Relaxed point defects in AgMg2GaS4 (Pmn21)

Each is one defect in a periodic cell, named by the atoms that it adds and removes. Nearby atoms may have rearranged, and its site needn't be the most stable one. Unless it was free, the lattice is the bulk crystal's, which may come from another functional.

Ga in place of one Ag atom (Ag7Ga9Mg16S32, charge +2), loosely relaxed in r2SCAN:
64
Lattice="8.083 6.7664 -6.4902 8.083 -6.7664 -6.4902 -8.083 6.7664 -6.4902" pbc="T T T"
S 8.083 5.66 -17.112
Mg 6.007 4.513 -16.214
Mg 10.159 4.514 -16.213
Ga 4.059 7.892 -16.188
S 4.026 1.297 -13.965
S 12.139 1.297 -13.966
S 4.062 8.041 -13.939
S 1.879 4.528 -13.78
S 6.19 4.513 -13.786
S 9.974 4.514 -13.784
S 1.856 11.3 -13.741
S 8.082 0.994 -13.643
Mg 1.996 2.22 -13.033
Mg 6.058 2.186 -12.981
Mg 10.107 2.185 -12.982
Ga 8.082 5.485 -13.043
Mg 1.994 8.953 -13.004
Ag 4.032 5.663 -12.943
S 8.084 5.496 -10.768
S 8.082 -1.266 -10.7
S 0 5.49 -10.734
S -2.152 9 -10.552
S 2.151 9.001 -10.554
S -1.947 2.13 -10.461
S 1.946 2.131 -10.463
S 5.798 2.265 -10.532
S 10.368 2.267 -10.534
S 4.03 -1.001 -10.446
S 12.136 -1.001 -10.447
S 4.03 5.768 -10.402
Ga 0.001 1.041 -9.767
Ag 8.085 1.144 -9.79
Ga 4.032 7.962 -9.762
Mg 6.058 -2.216 -9.745
Mg 10.107 -2.214 -9.746
Ga 4.023 1.125 -9.698
Mg -1.999 4.607 -9.724
Mg 1.999 4.605 -9.724
Mg 6.053 4.581 -9.726
Mg 10.115 4.582 -9.724
Ag 0.001 7.852 -9.701
S 0 0.969 -7.43
S 4.022 1.277 -7.449
S 6.205 -2.24 -7.289
S -1.858 4.531 -7.295
S 1.857 4.531 -7.294
S 6.227 4.533 -7.252
S 8.082 -5.76 -7.195
S 8.083 0.979 -7.226
Mg 6.085 -4.547 -6.54
Ga 8.083 -1.191 -6.528
Ag 4.051 -1.101 -6.455
Mg -2.023 2.243 -6.502
Mg 2.022 2.243 -6.503
Mg 6.09 2.187 -6.511
Ga 0 5.585 -6.483
Ga 8.082 5.614 -6.549
Ag -4.031 5.681 -6.519
Ag 4.032 5.681 -6.52
S -2.171 2.231 -4.069
S 2.17 2.233 -4.07
S 4.054 -0.997 -3.914
Ag 0.001 1.113 -3.279
Ga 4.049 1.196 -3.27

Ga in place of one Mg atom (Ag8Ga9Mg15S32, charge -1), relaxed in r2SCAN:
64
Lattice="8.083 6.7664 -6.4902 8.083 -6.7664 -6.4902 -8.083 6.7664 -6.4902" pbc="T T T"
S 8.067 5.467 -17.257
Mg 10.104 4.582 -16.268
Mg 6.052 4.565 -16.222
S 3.966 1.327 -14.109
S 12.109 1.341 -13.974
S 4.055 8.075 -13.971
S 1.867 4.535 -13.93
S 6.173 4.521 -13.772
S 9.9 4.516 -13.821
S 1.879 11.297 -13.785
S 8.016 1.029 -13.658
Mg 5.95 2.191 -13.036
Mg 10.052 2.214 -13.005
Ga 8.041 5.551 -12.974
Ag 3.955 5.659 -13.025
Mg 2.034 8.988 -12.995
Ga 2.027 2.209 -12.628
S 0.047 5.437 -10.756
S 8.033 -1.25 -10.685
S 8.083 5.429 -10.701
S -2.191 2.242 -10.58
S 5.825 2.24 -10.565
S 10.244 2.233 -10.556
S -2.108 9.022 -10.521
S 2.171 9.018 -10.546
S 12.131 -0.983 -10.416
S 4.022 -0.95 -10.434
S 4.037 5.805 -10.449
Mg 10.095 -2.279 -9.872
Ga 12.115 1.197 -9.762
Mg 6.025 4.544 -9.765
Mg -1.998 4.557 -9.766
Ga 4.048 7.983 -9.762
Mg 6.011 -2.199 -9.741
Ag -0.142 1.007 -9.709
Ag 8.028 1.157 -9.746
Mg 10.134 4.547 -9.739
Ag 0.025 7.796 -9.732
Mg 2.053 4.636 -9.623
Ga 4.086 1.163 -9.534
S 2.104 2.227 -9.539
S 8.057 -5.811 -7.317
S 6.254 -2.27 -7.31
S 4.277 1.09 -7.272
S -1.87 4.548 -7.307
S 6.204 4.509 -7.323
S 8.144 0.986 -7.192
S 1.882 4.698 -7.18
S -0.062 0.952 -7.11
Mg 2.1 2.212 -6.909
Ga 8.144 -1.215 -6.569
Ga 8.07 5.598 -6.576
Mg 6.116 -4.588 -6.546
Mg -2.013 2.237 -6.491
Ga -0.038 5.628 -6.463
Ag 4.121 5.749 -6.469
Ag -4.033 5.79 -6.526
Ag 4.027 -1.325 -6.449
Mg 6.195 2.227 -6.442
S 2.223 2.231 -4.316
S -2.169 2.256 -4.052
S 4.059 -1.023 -3.93
Ag 0.115 1.124 -3.368
Ga 4.038 1.21 -3.381

Ga in place of one Mg atom (Ag20Ga21Mg39S80, charge +1), relaxed in r2SCAN:
160
Lattice="16.166 0 0 8.083 -6.7664 -12.9804 8.083 13.5328 -6.4902" pbc="T T T"
S 16.194 5.505 -17.192
S 24.256 5.485 -17.203
S 18.343 2.246 -17.033
S 22.086 2.241 -17.032
S 13.999 2.251 -17.033
S 26.424 2.252 -17.032
S 20.221 5.776 -16.931
S 28.3 5.787 -16.913
Ga 20.242 7.947 -16.289
Ag 16.172 1.103 -16.225
Ag 24.259 1.108 -16.23
Ga 20.213 1.205 -16.241
Ga 28.292 1.213 -16.244
Mg 18.214 4.548 -16.218
Mg 22.237 4.549 -16.229
Mg 14.142 4.565 -16.237
Mg 26.289 4.565 -16.234
Ag 16.153 7.885 -16.209
Ag 24.262 7.865 -16.219
Ga 28.289 7.965 -16.24
S 12.124 1.267 -13.957
S 20.218 1.287 -13.959
S 20.176 8.077 -14.019
S 28.29 8.055 -13.961
S 14.3 -2.243 -13.795
S 18.033 -2.249 -13.79
S 22.378 -2.247 -13.794
S 14.299 4.52 -13.791
S 18.045 4.522 -13.778
S 22.384 4.513 -13.782
S 26.118 4.516 -13.786
S 9.963 -2.35 -13.742
S 24.287 0.926 -13.672
S 16.17 0.977 -13.668
S 16.172 7.748 -13.676
S 24.238 7.743 -13.669
Mg 18.175 -4.565 -12.995
Ga 10.098 -4.535 -12.992
Mg 14.152 -4.536 -12.988
Mg 22.249 -4.539 -12.978
Ga 16.175 -1.2 -12.989
Ga 24.216 -1.228 -12.955
Ag 12.151 -1.101 -12.979
Ag 20.193 -1.096 -12.979
Mg 14.16 2.203 -12.99
Mg 18.18 2.201 -12.984
Mg 22.264 2.187 -12.998
Mg 26.269 2.206 -12.983
Ga 16.169 5.561 -12.997
Ga 24.251 5.562 -12.991
Ag 12.122 5.662 -12.983
Ag 20.217 5.687 -12.992
Mg 14.159 8.968 -12.99
Mg 18.165 8.974 -12.975
Mg 22.227 8.968 -13.002
Mg 26.251 8.968 -12.995
S 10.246 -4.532 -10.678
S 8.072 -1.3 -10.69
S 16.167 -1.291 -10.708
S 16.167 5.491 -10.717
S 24.251 5.479 -10.711
S 14.002 -4.512 -10.553
S 18.344 -4.522 -10.545
S 22.081 -4.518 -10.543
S 10.248 2.238 -10.536
S 13.991 2.245 -10.54
S 18.337 2.247 -10.532
S 22.08 2.241 -10.549
S 10.261 9.002 -10.547
S 14 9.014 -10.543
S 18.342 9.012 -10.536
S 22.08 9.014 -10.549
S 12.125 -0.982 -10.43
S 20.204 -0.977 -10.423
S 12.129 5.784 -10.426
S 20.215 5.796 -10.432
Mg 10.122 -2.189 -9.76
Ga 12.123 1.208 -9.75
Ga 20.209 1.207 -9.751
Mg 18.203 4.572 -9.752
Ga 12.133 7.964 -9.755
Mg 10.114 11.31 -9.762
Mg 14.147 11.328 -9.755
Mg 22.219 11.33 -9.756
Mg 14.137 -2.191 -9.731
Mg 18.201 -2.206 -9.738
Mg 22.191 -2.208 -9.721
Ag 8.074 1.111 -9.723
Ag 16.162 1.103 -9.735
Mg 10.12 4.562 -9.746
Mg 14.137 4.563 -9.743
Mg 22.217 4.559 -9.743
Ag 16.17 7.875 -9.724
Ag 24.254 7.868 -9.735
Ga 20.216 7.972 -9.747
Mg 18.206 11.327 -9.74
S 12.123 1.279 -7.468
S 20.211 1.286 -7.463
S 12.133 8.055 -7.472
S 20.232 8.081 -7.464
S 9.948 -2.257 -7.32
S 6.209 -2.243 -7.279
S 14.297 -2.244 -7.287
S 18.039 -2.24 -7.284
S 9.953 4.528 -7.296
S 14.302 4.524 -7.289
S 18.047 4.54 -7.297
S 22.379 4.52 -7.286
S 9.991 11.29 -7.303
S 14.303 11.3 -7.305
S 18.039 11.301 -7.291
S 22.426 11.368 -7.299
S 8.08 0.982 -7.169
S 16.159 0.976 -7.178
S 8.084 7.756 -7.179
S 16.172 7.752 -7.168
Ga 8.087 -1.201 -6.509
Ga 16.168 -1.2 -6.498
Ag 12.118 -1.109 -6.486
Ag 20.208 -1.096 -6.468
Mg 6.072 2.206 -6.48
Mg 10.092 2.21 -6.501
Mg 14.156 2.206 -6.502
Mg 18.166 2.214 -6.54
Ga 8.084 5.57 -6.507
Ga 16.172 5.568 -6.504
Ag 12.126 5.667 -6.492
Ag 20.217 5.686 -6.486
Mg 10.101 8.957 -6.502
Mg 14.162 8.977 -6.503
Mg 18.183 8.978 -6.503
Mg 22.261 9.018 -6.505
Ga 8.156 12.325 -6.48
Ga 16.17 12.338 -6.502
Ag 12.152 12.414 -6.497
Ag 20.21 12.434 -6.483
S 8.097 -1.286 -4.228
S 16.172 -1.269 -4.209
S 8.086 5.48 -4.223
S 16.173 5.48 -4.213
S 18.303 2.249 -4.072
S 5.886 2.24 -4.005
S 10.257 2.24 -4.047
S 13.996 2.243 -4.045
S 4.038 -0.961 -3.893
S 12.126 -0.979 -3.932
S 12.124 5.792 -3.934
S 20.199 5.79 -3.919
Ga 3.989 1.222 -3.283
Ga 12.124 1.2 -3.257
Mg 6.051 4.577 -3.262
Mg 10.119 4.561 -3.258
Mg 14.127 4.567 -3.273
Mg 18.204 4.553 -3.278
Ag 8.086 1.098 -3.245
Ag 16.149 1.112 -3.245
S 12.148 1.29 -0.971
S 3.922 1.327 -0.923
S 8.06 0.988 -0.687
S 16.293 1.051 -0.658

One Ag vacancy (Ag19Ga20Mg40S80, charge -1), relaxed in r2SCAN:
159
Lattice="16.166 0 0 8.083 -6.7664 -12.9804 8.083 13.5328 -6.4902" pbc="T T T"
S 24.25 5.468 -17.2
S 16.166 5.565 -17.168
S 22.084 2.241 -17.028
S 26.417 2.243 -17.029
S 13.989 2.263 -17.022
S 18.345 2.264 -17.022
S 20.223 5.796 -16.898
S 28.275 5.795 -16.898
Ga 20.184 7.998 -16.256
Ga 28.313 7.998 -16.256
Ag 16.168 1.12 -16.222
Ag 24.252 1.096 -16.213
Ga 20.205 1.216 -16.233
Ga 28.295 1.216 -16.233
Mg 14.164 4.616 -16.244
Mg 18.168 4.616 -16.245
Mg 22.209 4.564 -16.23
Mg 26.29 4.564 -16.229
Ag 24.248 7.856 -16.21
S 20.221 8.058 -13.96
S 28.276 8.06 -13.96
S 12.124 1.282 -13.948
S 20.207 1.282 -13.948
S 9.948 -2.258 -13.776
S 22.383 -2.258 -13.776
S 14.298 -2.245 -13.785
S 18.035 -2.245 -13.785
S 14.299 4.521 -13.783
S 18.031 4.521 -13.784
S 22.382 4.519 -13.777
S 26.114 4.517 -13.778
S 16.165 7.733 -13.767
S 16.165 0.975 -13.659
S 24.249 0.968 -13.656
S 24.248 7.749 -13.649
Mg 14.154 -4.562 -12.976
Mg 18.177 -4.562 -12.975
Ga 16.166 -1.205 -12.986
Ga 24.249 -1.216 -12.971
Ag 12.118 -1.11 -12.969
Ag 20.214 -1.11 -12.969
Mg 14.161 2.221 -12.993
Mg 18.17 2.221 -12.993
Mg 22.243 2.202 -12.986
Mg 26.255 2.202 -12.985
Ga 16.166 5.619 -13.022
Ga 24.248 5.565 -12.989
Ag 12.131 5.67 -12.991
Ag 20.196 5.669 -12.99
Mg 14.197 8.931 -13.04
Mg 18.135 8.93 -13.042
Mg 22.234 8.976 -12.988
Mg 26.264 8.976 -12.988
Mg 10.078 -4.578 -12.92
Mg 22.253 -4.578 -12.92
S 8.084 -1.288 -10.694
S 16.166 -1.279 -10.702
S 16.166 5.476 -10.719
S 24.249 5.482 -10.703
S 13.993 9.005 -10.562
S 18.342 9.006 -10.564
S 10.224 -4.561 -10.504
S 22.107 -4.56 -10.504
S 14.018 -4.529 -10.53
S 18.312 -4.529 -10.53
S 10.251 2.244 -10.535
S 13.988 2.243 -10.538
S 18.341 2.242 -10.538
S 22.077 2.246 -10.536
S 10.252 9.018 -10.534
S 22.082 9.017 -10.534
S 12.117 -0.979 -10.409
S 20.215 -0.979 -10.408
S 12.121 5.788 -10.422
S 20.211 5.787 -10.422
Mg 10.117 -2.269 -9.752
Mg 22.216 -2.268 -9.752
Mg 14.137 4.566 -9.756
Mg 18.195 4.565 -9.756
Ga 12.129 7.973 -9.759
Ga 20.205 7.973 -9.759
Mg 14.134 11.317 -9.759
Mg 18.199 11.317 -9.759
Mg 14.127 -2.214 -9.746
Mg 18.205 -2.214 -9.746
Ag 8.079 1.095 -9.726
Ag 16.163 1.111 -9.726
Ga 12.12 1.199 -9.745
Ga 20.21 1.199 -9.745
Mg 10.119 4.561 -9.744
Mg 22.213 4.562 -9.743
Ag 16.169 7.869 -9.741
Ag 24.251 7.872 -9.722
Mg 10.115 11.334 -9.729
Mg 22.218 11.334 -9.729
S 12.125 1.29 -7.461
S 20.207 1.29 -7.461
S 12.123 8.062 -7.47
S 20.209 8.062 -7.47
S 6.208 -2.246 -7.29
S 9.958 -2.246 -7.29
S 14.298 -2.237 -7.293
S 18.034 -2.236 -7.293
S 9.952 4.521 -7.291
S 14.297 4.525 -7.3
S 18.035 4.525 -7.3
S 22.379 4.521 -7.291
S 9.943 11.302 -7.292
S 14.295 11.292 -7.305
S 18.035 11.291 -7.305
S 22.387 11.303 -7.292
S 8.083 0.976 -7.166
S 16.166 0.983 -7.166
S 8.082 7.747 -7.162
S 16.166 7.746 -7.174
Ga 8.083 -1.218 -6.513
Ga 16.166 -1.202 -6.496
Ag 12.12 -1.104 -6.481
Ag 20.213 -1.104 -6.481
Mg 6.077 2.201 -6.495
Mg 10.089 2.201 -6.495
Mg 14.157 2.21 -6.498
Mg 18.175 2.21 -6.498
Ga 8.083 5.565 -6.499
Ga 16.166 5.565 -6.501
Ag 12.126 5.672 -6.486
Ag 20.206 5.672 -6.486
Mg 10.089 8.995 -6.492
Mg 14.158 8.979 -6.499
Mg 18.173 8.979 -6.499
Mg 22.243 8.996 -6.492
Ga 16.165 12.326 -6.503
Ag 12.12 12.433 -6.471
Ag 20.208 12.433 -6.471
Ga 8.082 12.347 -6.429
S 8.084 -1.282 -4.224
S 16.166 -1.281 -4.217
S 8.084 5.486 -4.216
S 16.167 5.473 -4.218
S 13.991 2.247 -4.055
S 18.34 2.248 -4.055
S 5.907 2.245 -4.046
S 10.26 2.244 -4.045
S 4.041 -0.975 -3.924
S 12.126 -0.976 -3.924
S 12.127 5.796 -3.926
S 20.207 5.796 -3.926
Mg 6.047 4.563 -3.253
Mg 10.12 4.562 -3.252
Ag 8.083 1.103 -3.241
Ag 16.166 1.11 -3.234
Ga 4.036 1.204 -3.244
Ga 12.131 1.203 -3.244
Mg 14.131 4.556 -3.239
Mg 18.202 4.557 -3.239
S 4.036 1.294 -0.968
S 12.129 1.294 -0.967
S 8.083 0.977 -0.682
S 16.166 0.98 -0.695
